Relaxed structures: NbV2

In NbV2, one Nb atom in 8 was replaced by Ti, Mo or W. All runs used one cell of 24 atoms, in which the atoms and the lattice relaxed.

NbV2 (Fd-3m), relaxed in PBEsol:
{"group": "Fd-3m", "origin": 2, "cell": {"a": 7.07}, "sites": [["Nb", "8b", 0.125, 0.125, 0.625], ["V", "16c", 0, 0, 0]]}

Ti substituting for Nb in NbV2 (Fd-3m), 1 in 8, relaxed in r2SCAN:
{"group": "P-43m", "cell": {"a": 7.117}, "sites": [["Nb", "3d", 0, 0, 0.5], ["Nb", "4e", 0.2501, 0.2501, 0.2501], ["Ti", "1b", 0.5, 0.5, 0.5], ["V", "4e", 0.1254, 0.1254, 0.8746], ["V", "12i", 0.1272, 0.3762, 0.6238]]}

Ti substituting for Nb in NbV2 (Fd-3m), 1 in 8, relaxed in PBEsol:
{"group": "P-43m", "cell": {"a": 7.06}, "sites": [["Nb", "3d", 0, 0, 0.5], ["Nb", "4e", 0.2502, 0.2502, 0.2502], ["Ti", "1b", 0.5, 0.5, 0.5], ["V", "4e", 0.1252, 0.1252, 0.8748], ["V", "12i", 0.1268, 0.376, 0.624]]}

Mo substituting for Nb in NbV2 (Fd-3m), 1 in 8, relaxed in r2SCAN:
{"group": "P-43m", "cell": {"a": 7.108}, "sites": [["Mo", "1b", 0.5, 0.5, 0.5], ["Nb", "3d", 0, 0, 0.5], ["Nb", "4e", 0.2508, 0.2508, 0.2508], ["V", "4e", 0.1251, 0.1251, 0.8749], ["V", "12i", 0.1268, 0.376, 0.624]]}

Mo substituting for Nb in NbV2 (Fd-3m), 1 in 8, relaxed in PBEsol:
{"group": "P-43m", "cell": {"a": 7.053}, "sites": [["Mo", "1b", 0.5, 0.5, 0.5], ["Nb", "3d", 0, 0, 0.5], ["Nb", "4e", 0.2509, 0.2509, 0.2509], ["V", "4e", 0.1251, 0.1251, 0.8749], ["V", "12i", 0.1268, 0.3759, 0.6241]]}

W substituting for Nb in NbV2 (Fd-3m), 1 in 8, relaxed in r2SCAN:
{"group": "P-43m", "cell": {"a": 7.106}, "sites": [["Nb", "3d", 0, 0, 0.5], ["Nb", "4e", 0.2512, 0.2512, 0.2512], ["V", "4e", 0.1251, 0.1251, 0.8749], ["V", "12i", 0.1277, 0.3764, 0.6236], ["W", "1b", 0.5, 0.5, 0.5]]}

W substituting for Nb in NbV2 (Fd-3m), 1 in 8, relaxed in PBEsol:
{"group": "P-43m", "cell": {"a": 7.052}, "sites": [["Nb", "3d", 0, 0, 0.5], ["Nb", "4e", 0.2512, 0.2512, 0.2512], ["V", "4e", 0.125, 0.125, 0.875], ["V", "12i", 0.1274, 0.3762, 0.6238], ["W", "1b", 0.5, 0.5, 0.5]]}
